Relaxed structures from a DFT study of La on Al's site in a stack of amorphous Al2O3 between Ru(0001) electrodes

They can include metastable forms and reference structures, such as a clean host or a free molecule. Learned potentials proposed many of the starting structures, and made any amorphous part.

A periodic cell (Al55LaO84Ru75), relaxed in r2SCAN:
215
Lattice="9.7515 0 0 0.3751 9.7442 0 0.039 -0.5959 27.3026" pbc="T T T"
Ru 3.326 0.412 0.013
Ru 5.935 1.041 0.045
Ru 8.557 1.708 0
Ru 1.414 2.365 0.024
Ru 3.995 2.966 0.004
Ru 9.34 4.276 -0.001
Ru 2.128 5.001 0.032
Ru 0.319 6.847 0.011
Ru 5.508 8.207 0.03
Ru 0.288 1.252 2.045
Ru 8.158 3.214 2.032
Ru 6.301 5.167 2.017
Ru 7.053 7.764 2.032
Ru 9.675 8.405 2.045
Ru 2.534 9.072 2.035
Ru 4.792 -0.038 2.059
Ru 7.431 0.613 2.06
Ru 2.921 1.927 2.098
Ru 5.537 2.591 2.066
Ru 1.016 3.855 2.114
Ru 3.667 4.504 2.084
Ru 8.926 5.816 2.07
Ru 1.786 6.477 2.063
Ru 4.405 7.093 2.061
Ru 3.288 0.403 4.195
Ru 5.923 1.07 4.198
Ru 8.547 1.711 4.187
Ru 1.427 2.346 4.217
Ru 4.053 3.004 4.207
Ru 6.666 3.657 4.205
Ru 9.28 4.301 4.207
Ru 2.167 4.945 4.209
Ru 4.811 5.598 4.196
Ru 7.411 6.249 4.203
Ru 10.018 6.91 4.202
Ru 2.924 7.562 4.18
Ru 5.545 8.19 4.182
Ru 8.175 8.849 4.195
Ru 1.039 9.491 4.202
Ru 4.793 -0.043 6.282
Ru 7.401 0.632 6.331
Ru 0.29 1.265 6.321
Ru 5.552 2.565 6.346
Ru 1.021 3.871 6.349
Ru 3.667 4.526 6.349
Ru 1.77 6.477 6.296
Ru 4.417 7.095 6.334
Ru 2.53 9.063 6.333
Ru 2.917 1.91 6.367
Ru 8.161 3.234 6.368
Ru 6.289 5.157 6.37
Ru 8.902 5.817 6.373
Ru 7.029 7.742 6.362
Ru 9.652 8.412 6.364
Ru 8.589 1.674 8.346
Ru 3.261 0.379 8.418
Ru 5.858 1.016 8.37
Ru 1.461 2.314 8.399
Ru 4.032 3.054 8.382
Ru 9.315 4.362 8.434
Ru 2.177 4.985 8.412
Ru 4.776 5.599 8.411
Ru 7.405 6.257 8.432
Ru 0.296 6.896 8.409
Ru 2.851 7.5 8.378
Ru 5.505 8.189 8.393
Ru 8.105 8.849 8.424
Ru 1.115 9.493 8.366
Ru 6.674 3.599 8.476
O 4.688 -0.105 9.871
O 8.923 1.45 10.368
O 6.791 3.137 10.568
Al 2.813 4.038 10.684
O 7.061 -0.187 10.893
O 1.714 2.577 11.106
O 9.18 4.303 11.181
La 9.663 8.742 11.204
Al 7.368 1.562 11.318
Al 7.377 4.615 11.336
Al 9.731 2.608 11.353
O 6.682 6.174 11.482
Al 5.308 -0.063 11.555
O 4.164 3.736 11.857
O 2.051 5.059 12.023
O 3.58 0.433 12.303
O 5.929 1.445 12.381
Al 0.365 5.222 12.373
Al 2.294 1.563 12.451
O 9.456 6.788 12.487
O 0.92 0.535 12.72
O 8.657 2.097 12.722
Al 5.493 3.079 12.792
O 5.552 8.438 12.86
O 6.991 4 13.014
Al 5.948 6.697 12.965
Al 3.265 4.529 13.278
O 4.406 5.979 13.48
O 8.769 9.082 13.453
O 2.541 2.76 13.708
Al 4.296 9.299 13.769
O 9.66 4.382 13.906
Al 9.398 0.645 13.958
Al 8.792 7.454 13.994
Al 8.195 3.292 14.214
O 4.873 3.367 14.436
O 7.151 6.909 14.361
O 2.483 5.141 14.81
O 3.526 8.167 14.881
O 8.519 1.668 15.148
O 0.322 6.9 15.107
O 3.89 0.717 15.176
Al 3.43 2.473 15.236
Al 3.727 6.395 15.176
Al 0.775 5.148 15.271
O 0.585 -0.147 15.43
O 7.397 4.028 15.68
O 5.278 5.926 15.943
Al 5.61 4.158 15.989
Al 6.674 7.228 16.072
Al 1.208 7.963 16.19
O 1.941 2.305 16.365
O 7.976 8.627 16.441
Al 3.907 9.188 16.385
Al 7.736 0.685 16.505
Al 0.883 0.998 16.743
O 4.058 3.443 16.675
O 9.883 4.641 16.738
O 2.625 6.881 16.72
O 6.241 1.415 16.875
O 5.356 8.343 16.914
Al 8.211 4.574 17.216
O 7.593 6.323 17.397
O 2.124 -0.188 17.503
O 9.128 1.183 17.73
Al 2.696 3.062 17.811
O 0.468 8.057 17.78
O 6.202 3.992 17.867
Al 5.61 2.286 18.183
Al 8.54 7.671 18.177
Al 2.995 6.288 18.328
O 4.731 6.372 18.639
Al 5.664 7.884 18.587
O 3.898 1.941 18.68
O 2.573 4.654 18.776
O 8.652 3.927 18.887
O 1.277 2.574 18.989
Al 1.553 8.822 19.011
O 7.238 8.578 19.061
Al 9.27 2.25 19.212
Al 5.625 4.998 19.2
O 6.587 1.675 19.637
O 2.548 7.454 19.553
O 4.902 8.929 19.741
O 9.056 6.797 19.802
Al 1.684 3.904 20.124
O 6.755 5.867 20.196
O 10.026 9.173 20.165
Al 6.115 0.023 20.301
Al 3.408 1.468 20.291
O 5.011 3.847 20.308
Al 8.522 5.139 20.268
O 2.211 0.162 20.419
Al 3.578 8.233 20.805
Al 6.265 2.898 20.948
O 9.425 1.831 21.034
Al 8.883 8.077 21.088
O 2.686 2.885 21.155
O 7.773 3.821 21.23
O 0.541 4.762 21.158
O 4.778 0.98 21.329
O 7.249 -0.42 21.601
Al 0.706 0.364 21.566
O 4.857 7.291 21.79
Al 6.293 6.227 21.872
O 7.956 6.788 22.298
O 2.579 8.118 22.298
Al 8.424 2.602 22.369
O 6.485 2.354 22.607
O 9.875 8.8 22.593
Al 2.645 2.726 22.89
O 1.655 1.265 23
Al 0.597 4.797 22.95
Al 5.024 0.939 23.088
O 5.947 5.053 23.135
Al 7.934 -0.159 23.361
Al 4.119 7.751 23.393
O 4.204 2.438 23.594
O 9.116 3.758 23.569
O 2.14 4.241 23.583
Al 1.446 7.773 23.637
O 8.668 1.393 23.706
O 0.399 6.347 23.723
O 3.782 -0.228 23.751
Al 5.648 3.453 23.887
O 6.284 0.226 24.003
Al 8.46 6.704 24.015
O 2.957 6.764 24.328
O 5.638 7.424 24.314
Al 2.27 0.403 24.453
O 8.263 8.304 24.68
Al 5.919 5.802 24.892
Al 8.554 2.687 25.005
Al 2.877 5.136 25.029
O 1.502 8.945 24.956
O 6.804 3.046 25.145
O 4.617 4.606 25.101
O 7.644 5.695 25.144
Al 6.519 8.718 25.207
O 2.79 1.371 25.808
Ru 1.098 8.871 27.207
Ru 6.705 3.03 27.259
Ru 4.803 4.965 27.283
Ru 7.508 5.678 27.275
Ru 2.968 6.963 27.294
Ru 8.237 8.288 27.268

A periodic cell (Al56O84Ru75), relaxed in r2SCAN:
215
Lattice="9.7515 0 0 0.3751 9.7442 0 0.039 -0.5959 27.3026" pbc="T T T"
Ru 3.296 0.395 0.042
Ru 8.528 1.687 0.027
Ru 3.967 2.944 0.026
Ru 9.31 4.251 0.027
Ru 2.104 4.984 0.047
Ru 4.74 5.539 0.001
Ru 0.29 6.826 0.038
Ru 2.902 7.54 0.016
Ru 5.909 1.015 0.071
Ru 1.39 2.344 0.051
Ru 5.481 8.193 0.051
Ru 6.273 5.148 2.041
Ru 7.403 0.591 2.091
Ru 0.256 1.23 2.075
Ru 2.89 1.907 2.126
Ru 5.508 2.568 2.095
Ru 8.13 3.191 2.062
Ru 0.987 3.835 2.142
Ru 3.637 4.485 2.1
Ru 8.897 5.797 2.099
Ru 1.757 6.456 2.087
Ru 4.375 7.073 2.079
Ru 7.024 7.747 2.062
Ru 9.648 8.384 2.075
Ru 2.501 9.05 2.062
Ru 5.136 9.683 2.086
Ru 3.241 0.382 4.22
Ru 5.898 1.047 4.233
Ru 8.516 1.686 4.232
Ru 4.015 2.984 4.226
Ru 6.635 3.641 4.227
Ru 9.249 4.29 4.238
Ru 2.133 4.93 4.237
Ru 4.776 5.58 4.221
Ru 7.38 6.236 4.237
Ru 9.986 6.891 4.241
Ru 2.881 7.542 4.212
Ru 5.517 8.161 4.205
Ru 8.146 8.828 4.232
Ru 1.004 9.471 4.245
Ru 1.388 2.322 4.254
Ru 4.731 -0.081 6.27
Ru 1.73 6.46 6.349
Ru 7.366 0.602 6.394
Ru 0.264 1.237 6.377
Ru 2.887 1.887 6.391
Ru 5.516 2.541 6.353
Ru 8.135 3.213 6.391
Ru 0.984 3.846 6.387
Ru 3.627 4.505 6.367
Ru 6.255 5.149 6.385
Ru 8.876 5.8 6.414
Ru 4.374 7.078 6.374
Ru 6.997 7.743 6.41
Ru 9.616 8.391 6.432
Ru 2.486 9.049 6.393
Ru 3.23 0.374 8.444
Ru 5.799 1.013 8.419
Ru 8.578 1.68 8.401
Ru 1.442 2.307 8.449
Ru 4.008 3.03 8.394
Ru 6.622 3.593 8.435
Ru 2.15 4.955 8.421
Ru 4.731 5.585 8.432
Ru 7.35 6.253 8.45
Ru 2.836 7.482 8.418
Ru 5.47 8.148 8.431
Ru 9.28 4.32 8.473
Ru 9.983 6.929 8.504
Ru 8.103 8.806 8.531
Ru 1.014 9.441 8.474
O 4.673 -0.12 9.874
O 6.707 3.282 10.448
O 8.801 1.457 10.493
Al 7.051 1.452 10.607
Al 2.869 3.974 10.677
O 7.414 9.208 10.812
O 1.697 2.529 11.027
O 9.143 4.335 11.106
Al 9.704 2.649 11.32
Al 8.937 8.465 11.325
Al 7.347 4.59 11.41
Al 5.162 -0.056 11.621
O 6.646 6.14 11.574
O 4.207 3.727 11.882
O 2.038 5.062 11.93
O 6.135 1.37 12.116
Al 0.345 5.342 12.234
O 9.336 6.912 12.21
O 3.727 0.816 12.28
Al 2.263 1.712 12.508
Al 5.537 2.899 12.775
O 5.119 8.431 12.803
O 7.135 3.706 12.947
O 9.56 2.213 12.997
Al 5.84 6.807 12.954
O 9.055 9.141 13.067
O 1.569 0.257 13.229
Al 3.244 4.591 13.233
O 4.406 5.961 13.506
Al 3.671 9.381 13.62
O 2.557 2.922 13.732
O 9.573 4.677 13.821
Al 9.651 0.633 13.923
Al 8.859 7.558 13.865
Al 8.373 3.243 14.194
O 7.163 7.137 14.238
O 5.015 3.203 14.443
O 2.46 5.229 14.742
O 3.299 8.16 14.948
O 8.42 1.553 15.004
O 0.377 7.036 14.986
O 3.773 0.714 15.099
Al 3.457 2.485 15.212
Al 0.772 5.277 15.19
Al 3.735 6.389 15.212
O 0.497 -0.121 15.518
O 7.49 4.006 15.646
Al 5.681 4.122 15.931
O 5.364 5.922 15.867
Al 6.718 7.26 16.003
Al 1.362 7.992 16.134
Al 3.951 9.224 16.325
Al 7.743 0.681 16.43
O 1.956 2.297 16.37
O 7.992 8.626 16.401
O 4.044 3.523 16.613
O 9.938 4.702 16.66
Al 0.911 0.998 16.798
O 2.647 6.776 16.756
O 6.231 1.368 16.86
O 5.363 8.331 16.856
Al 8.281 4.596 17.161
O 7.631 6.326 17.339
O 2.162 -0.225 17.491
O 9.112 1.219 17.7
O 0.522 8.022 17.727
Al 2.724 3.086 17.778
O 6.224 3.965 17.828
Al 8.581 7.678 18.107
Al 5.657 2.265 18.169
Al 3.031 6.249 18.355
Al 5.686 7.882 18.533
O 3.931 1.957 18.649
O 4.776 6.356 18.613
O 8.698 3.947 18.845
O 2.599 4.627 18.805
O 1.292 2.546 18.978
O 7.268 8.567 19.011
Al 1.585 8.763 18.979
Al 9.271 2.25 19.191
Al 5.671 4.979 19.163
O 6.633 1.665 19.621
O 2.59 7.427 19.572
O 4.943 8.907 19.725
O 9.085 6.793 19.776
Al 1.692 3.871 20.122
O 10.072 9.162 20.135
Al 8.551 5.134 20.24
O 6.788 5.853 20.181
Al 6.155 0.003 20.264
Al 3.44 1.469 20.26
O 5.049 3.844 20.289
O 2.262 0.15 20.426
Al 3.617 8.233 20.809
Al 6.285 2.878 20.935
O 9.447 1.819 21.023
Al 8.921 8.069 21.055
O 2.712 2.869 21.15
O 7.803 3.802 21.198
O 0.559 4.745 21.157
O 4.82 0.988 21.3
Al 0.741 0.357 21.538
O 7.287 -0.432 21.566
O 4.904 7.304 21.817
Al 6.321 6.212 21.852
O 7.973 6.779 22.298
O 2.611 8.098 22.303
Al 8.447 2.595 22.358
O 6.506 2.363 22.605
O 9.904 8.792 22.571
Al 2.659 2.716 22.884
Al 0.608 4.788 22.948
O 1.664 1.259 23
Al 5.034 0.932 23.066
O 5.964 5.059 23.144
Al 7.958 -0.173 23.33
Al 4.137 7.747 23.411
O 4.219 2.43 23.588
O 9.119 3.754 23.569
O 2.148 4.225 23.59
Al 1.462 7.763 23.631
O 8.676 1.384 23.702
O 0.412 6.337 23.725
O 3.791 -0.224 23.752
Al 5.664 3.443 23.883
O 6.298 0.202 23.957
Al 8.472 6.695 24.015
O 2.966 6.751 24.337
O 5.619 7.429 24.407
Al 2.273 0.396 24.454
O 8.28 8.302 24.668
Al 5.932 5.784 24.89
Al 8.555 2.676 25.002
Al 2.883 5.125 25.036
O 1.511 8.931 24.959
O 4.625 4.598 25.113
O 6.807 3.038 25.157
O 7.653 5.704 25.166
Al 6.555 8.743 25.211
O 2.773 1.353 25.83
Ru 1.07 8.849 27.229
Ru 6.683 3.009 27.28
Ru 7.487 5.661 27.3
Ru 8.216 8.268 27.298
